Relaxed surfaces of Ni2Pb2Bi4Tl (Pmn21)

Miller indices refer to the conventional cell with roughly a = 4.0 Å, b = 10.5 Å, c = 12.3 Å. A slab's termination, or an adsorbate's site, needn't be the most stable one. Unless it was free, the lattice is the bulk crystal's, which may come from another functional.

A (001) slab (8 Bi, 4 Ni, 4 Pb and 2 Tl atoms), relaxed in r2SCAN with the first 7 atoms held:
18
Lattice="3.9957 0 0 0 10.7151 0 0 0 24.993" pbc="T T F"
Tl 1.998 2.684 9.99
Bi 0 5.898 10.207
Pb 0 0.261 11.318
Bi 1.998 8.321 11.611
Bi 1.998 3.129 13.382
Pb 0 5.753 13.723
Bi 0 0.641 14.86
Bi 0 7.687 7.247
Pb 1.998 5.089 7.615
Bi 1.998 10.055 8.683
Ni 1.998 7.339 9.073
Ni 0 8.66 9.835
Ni 0 3.412 15.156
Ni 1.998 2.097 15.932
Tl 0 8.041 16.173
Bi 1.998 4.818 16.346
Pb 1.998 10.573 17.442
Bi 0 2.495 17.742

A (013) slab (24 Bi, 12 Ni, 12 Pb and 6 Tl atoms), relaxed in r2SCAN with the first 33 atoms held:
54
Lattice="3.9957 0 0 0 34.4194 0 0 0 30.7211" pbc="T T F"
Bi 0 15.71 11.68
Bi 1.998 33.761 12.002
Bi 1.998 4.824 12.204
Tl 1.998 10.146 12.505
Tl 0 27.345 12.501
Bi 0 30.909 12.493
Pb 0 7.408 12.879
Pb 0 1.67 13.258
Ni 1.998 14.812 13.264
Ni 0 33.372 13.781
Bi 0 13.07 13.857
Bi 1.998 17.506 13.95
Ni 1.998 31.859 14.03
Ni 0 15.772 14.46
Pb 1.998 29.134 14.608
Pb 1.998 23.145 14.89
Bi 1.998 34.273 15.385
Bi 0 25.717 15.51
Bi 1.998 9.349 15.832
Bi 0 31.508 15.831
Bi 1.998 14.831 16.034
Tl 0 2.933 16.331
Bi 0 6.497 16.323
Tl 1.998 20.153 16.335
Pb 0 17.415 16.71
Pb 0 11.677 17.088
Ni 1.998 24.819 17.094
Ni 0 8.96 17.611
Bi 0 23.077 17.687
Bi 1.998 27.513 17.78
Ni 1.998 7.447 17.86
Ni 0 25.779 18.29
Pb 1.998 4.722 18.438
Pb 1.998 3.308 7.219
Bi 0 5.818 7.883
Tl 1.998 0.321 8.733
Ni 1.998 4.825 9.458
Bi 0 3.046 9.901
Bi 1.998 7.493 10.101
Ni 0 5.768 10.65
Pb 1.998 13.184 11.126
Bi 1.998 9.832 19.21
Bi 0 7.117 19.666
Bi 1.998 19.434 19.673
Bi 1.998 24.895 19.888
Bi 0 16.385 20.123
Tl 0 12.786 20.272
Pb 0 27.451 20.402
Pb 0 21.633 21.057
Ni 0 18.907 21.38
Ni 1.998 17.408 21.608
Pb 1.998 14.775 22.238
Bi 1.998 19.755 23.034
Bi 0 17.131 23.453

A (012) slab (16 Bi, 8 Ni, 8 Pb and 4 Tl atoms), relaxed in r2SCAN with the first 16 atoms held:
36
Lattice="3.9957 0 0 0 24.7109 0 0 0 27.3553" pbc="T T F"
Bi 0 19.543 11.4
Bi 1.998 22.438 11.357
Bi 1.998 3.111 12.406
Pb 1.998 11.502 12.565
Pb 0 24.543 12.959
Ni 1.998 20.244 13.066
Ni 0 21.778 13.054
Pb 1.998 17.462 13.214
Pb 0 5.559 13.474
Tl 1.998 8.322 13.529
Bi 0 13.947 13.576
Bi 0 19.618 14.79
Bi 1.998 22.419 14.778
Ni 1.998 12.814 15.002
Bi 0 11.001 15.317
Bi 1.998 15.369 16.097
Pb 1.998 2.393 7.243
Bi 0 4.767 8.288
Tl 1.998 23.917 8.28
Ni 1.998 3.536 9.69
Bi 0 1.709 9.856
Bi 1.998 6.066 10.741
Tl 0 15.983 10.895
Ni 0 4.279 11.016
Tl 0 0.428 16.283
Ni 0 13.564 16.301
Bi 0 4.037 16.673
Bi 1.998 7.11 16.715
Bi 1.998 12.452 17.763
Ni 1.998 4.809 18.304
Ni 0 6.325 18.319
Pb 0 9.066 18.433
Pb 1.998 2.111 18.506
Pb 0 14.891 18.662
Bi 0 4.243 20.083
Bi 1.998 6.899 20.088

A (011) slab (16 Bi, 8 Ni, 8 Pb and 4 Tl atoms), relaxed in r2SCAN with the first 16 atoms held:
36
Lattice="3.9957 0 0 0 16.3154 0 0 0 29.6737" pbc="T T F"
Ni 0 0.817 11.606
Bi 1.998 2.587 11.969
Pb 0 12.283 12.004
Bi 0 7.03 12.124
Bi 1.998 15.562 12.554
Bi 1.998 9.68 13.029
Pb 0 1.211 14.363
Tl 1.998 3.804 15.319
Tl 0 11.955 15.31
Pb 1.998 7.124 15.448
Bi 0 15.105 16.976
Bi 0 9.104 17.202
Bi 1.998 1.539 17.882
Bi 0 5.752 17.885
Pb 1.998 12.545 18.01
Ni 1.998 7.567 18.179
Tl 0 4.934 7.226
Pb 1.998 0.188 7.406
Tl 1.998 13.144 7.385
Bi 0 8.08 8.896
Bi 0 2.105 9.134
Bi 0 15.044 9.703
Bi 1.998 10.798 9.792
Pb 1.998 5.532 9.905
Ni 1.998 0.552 10.103
Ni 1.998 8.171 10.707
Ni 0 9.628 11.201
Ni 1.998 15.205 18.756
Ni 0 0.343 19.229
Ni 0 7.855 19.652
Bi 1.998 9.626 20.101
Pb 0 2.894 20.167
Bi 0 14.085 20.218
Bi 1.998 6.295 20.643
Bi 1.998 0.324 21.081
Pb 0 8.297 22.325
